Relaxed structures: Immm CsS(101) on I-43d Sc4C3(110)

1 cell of CsS(101) on 1 of Sc4C3(110), with [1-1-1] along [1-1-1]; the film is strained by −0.9% and −1.9% in the plane and +1.8% along its normal. The learned potential PET-MAD placed the film on the substrate, for up to three pairs of terminations. DFT then relaxed up to 6 Å on each side of the interface, with the rest of the substrate held and the rest of the film rigid, and the same atoms of each slab alone.

The interface (27 C, 10 Cs, 10 S and 36 Sc atoms), relaxed in r2SCAN+rVV10:
83
Lattice="6.2301 0 0 -2.0767 5.8738 0 0 0 60.48" pbc="T T F"
Sc 1.478 2.599 7.751
Sc 4.275 0.554 8.046
C -0.371 1.999 8.479
C 2.622 1.504 9.15
C 2.661 4.795 9.564
Sc 0.372 0.299 9.806
Sc 4.585 2.975 10.043
Sc 1.463 3.024 10.451
Sc 3.33 0.227 10.849
C -0.537 4.737 11.07
C 5.703 1.443 11.591
C 2.549 2.607 12.308
Sc 3.385 4.689 12.345
Sc 1.235 0.864 12.864
Sc 0.209 3.796 12.906
Sc 4.362 1.763 13.369
C 1.557 5.507 13.494
C -1.557 4.405 14.13
C 0.519 1.836 14.766
Sc 2.285 3.232 14.891
Sc 2.49 0 15.401
Sc 5.604 0 15.401
Sc -0.83 3.232 15.912
C 3.634 1.836 16.037
C 1.558 4.405 16.673
C -1.558 5.507 17.309
Sc 1.247 1.763 17.434
Sc 4.362 0.879 17.945
Sc 3.324 3.816 17.945
Sc 0.208 4.7 18.456
C -0.519 2.57 18.581
C 2.596 1.468 19.216
C 2.596 4.772 19.852
Sc 0.209 0.295 19.977
Sc 1.451 2.937 20.488
Sc 4.566 2.937 20.488
Sc 3.324 0.295 20.999
C -0.519 4.772 21.124
C -0.519 1.468 21.76
C 2.596 2.57 22.396
Sc 3.324 4.7 22.521
Sc 1.247 0.879 23.032
Sc 0.209 3.816 23.032
Sc 4.362 1.763 23.542
C 1.557 5.507 23.667
C -1.557 4.405 24.303
C 0.519 1.836 24.939
Sc 2.317 3.21 25.082
Sc 5.545 0.001 25.581
Sc 0.408 5.83 25.578
C 3.656 1.77 26.198
Sc -0.885 3.243 26.156
C 1.6 4.391 26.805
C -1.591 5.503 27.364
Sc 1.286 1.795 27.494
Sc 4.558 0.878 28.283
Sc 3.385 3.737 28.393
C -0.496 2.744 28.503
Sc 0.182 4.877 28.564
C 2.609 1.413 29.317
C 1.948 4.545 29.854
Sc 0.955 2.551 30.28
Sc 3.538 0.28 31.176
S 5.758 1.226 31.765
Cs 4 3.942 32.705
S 0.798 5.318 33.445
Cs 0.803 1.913 34.699
Cs 1.721 5.592 36.706
S 0.731 0.645 37.983
S 1.948 2.357 37.98
Cs -1.151 3.267 39.216
Cs 1.755 1.206 41.271
S 4.883 2.114 42.505
S -0.13 3.827 42.502
Cs 3.001 4.736 43.738
Cs -0.323 2.675 45.792
S 2.805 3.583 47.027
S 4.023 5.296 47.024
Cs 3.001 0.33 48.28
Cs 3.825 4.149 50.311
S 4.008 0.903 51.562
S 0.713 5.052 51.56
Cs 0.952 1.78 52.742

The strained slab of Immm CsS(101) alone (10 Cs and 10 S atoms), relaxed in r2SCAN+rVV10:
20
Lattice="6.2301 0 0 -2.0767 5.8738 0 0 0 33.6" pbc="T T F"
Cs 3.722 4.107 6.575
S 3.954 0.829 7.734
S 0.66 4.976 7.756
Cs 0.86 1.732 8.979
Cs 1.7 5.562 11.02
S 0.671 0.592 12.266
S 1.889 2.304 12.264
Cs 5.019 3.214 13.499
Cs 1.696 1.153 15.554
S 4.824 2.061 16.788
S -0.189 3.773 16.785
Cs 2.942 4.683 18.021
Cs -0.382 2.622 20.076
S 2.746 3.53 21.31
S 3.963 5.242 21.307
Cs 2.942 0.276 22.563
Cs 3.765 4.096 24.595
S 3.949 0.85 25.846
S 0.653 4.999 25.843
Cs 0.892 1.727 27.025

The interface (27 C, 10 Cs, 10 S and 36 Sc atoms), relaxed in r2SCAN+rVV10:
83
Lattice="6.2301 0 0 -2.0767 5.8738 0 0 0 57.6" pbc="T T F"
Sc 3.386 3.033 6.851
Sc 0.646 5.035 7.211
C -0.816 3.442 7.333
C 2.42 1.276 7.99
C 2.549 4.554 8.386
Sc 0.203 0.145 8.629
Sc 1.414 2.843 9.218
Sc 4.632 3.063 9.319
Sc 3.335 0.302 9.771
C -0.601 4.885 10.099
C 5.665 1.365 10.415
C 2.592 2.56 11.156
Sc 3.342 4.703 11.323
Sc 1.229 0.863 11.764
Sc 0.237 3.838 11.834
Sc 4.362 1.763 12.306
C 1.557 5.507 12.431
C -1.557 4.405 13.067
C 0.519 1.836 13.703
Sc 2.285 3.232 13.828
Sc 2.49 0 14.338
Sc 5.604 0 14.338
Sc -0.83 3.232 14.849
C 3.634 1.836 14.974
C 1.558 4.405 15.61
C -1.558 5.507 16.246
Sc 1.247 1.763 16.371
Sc 4.362 0.879 16.882
Sc 3.324 3.816 16.882
Sc 0.208 4.7 17.393
C -0.519 2.57 17.518
C 2.596 1.468 18.154
C 2.596 4.772 18.79
Sc 0.209 0.295 18.915
Sc 1.451 2.937 19.425
Sc 4.566 2.937 19.425
Sc 3.324 0.295 19.936
C -0.519 4.772 20.061
C -0.519 1.468 20.697
C 2.596 2.57 21.333
Sc 3.324 4.7 21.458
Sc 1.247 0.879 21.969
Sc 0.209 3.816 21.969
Sc 4.362 1.763 22.48
C 1.557 5.507 22.605
C -1.557 4.405 23.241
C 0.519 1.836 23.876
Sc 2.276 3.217 24.059
Sc 5.573 0.001 24.41
Sc 0.407 5.857 24.557
Sc -0.841 3.245 24.994
C 3.664 1.815 25.1
C 1.471 4.307 25.918
C -1.675 5.466 26.296
Sc 1.145 1.746 26.547
Sc 4.416 0.807 27.006
Sc 3.37 3.69 27.084
Sc 0.023 4.747 27.683
C 4.226 5.66 27.724
C -0.786 2.642 27.934
C 2.583 1.219 28.178
Sc 0.525 1.347 29.259
Sc 3.805 2.103 29.666
S 1.929 2.639 31.123
S 5.2 0.824 31.297
Cs 0.092 5.145 31.551
Cs 3.351 4.128 33.455
Cs 0.68 1.589 34.323
S 3.803 0.616 35.777
S 0.517 4.771 35.78
Cs 3.617 3.87 37.013
Cs 2.782 0.05 39.067
S 2.595 3.302 40.301
S 3.804 5.02 40.299
Cs -0.536 2.401 41.534
Cs 2.783 4.454 43.589
S 4.673 1.832 44.823
S -0.348 3.551 44.821
Cs 1.54 0.933 46.076
Cs 4.867 2.982 48.108
S 0.525 0.349 49.356
S 1.745 2.073 49.359
Cs 1.514 5.357 50.539
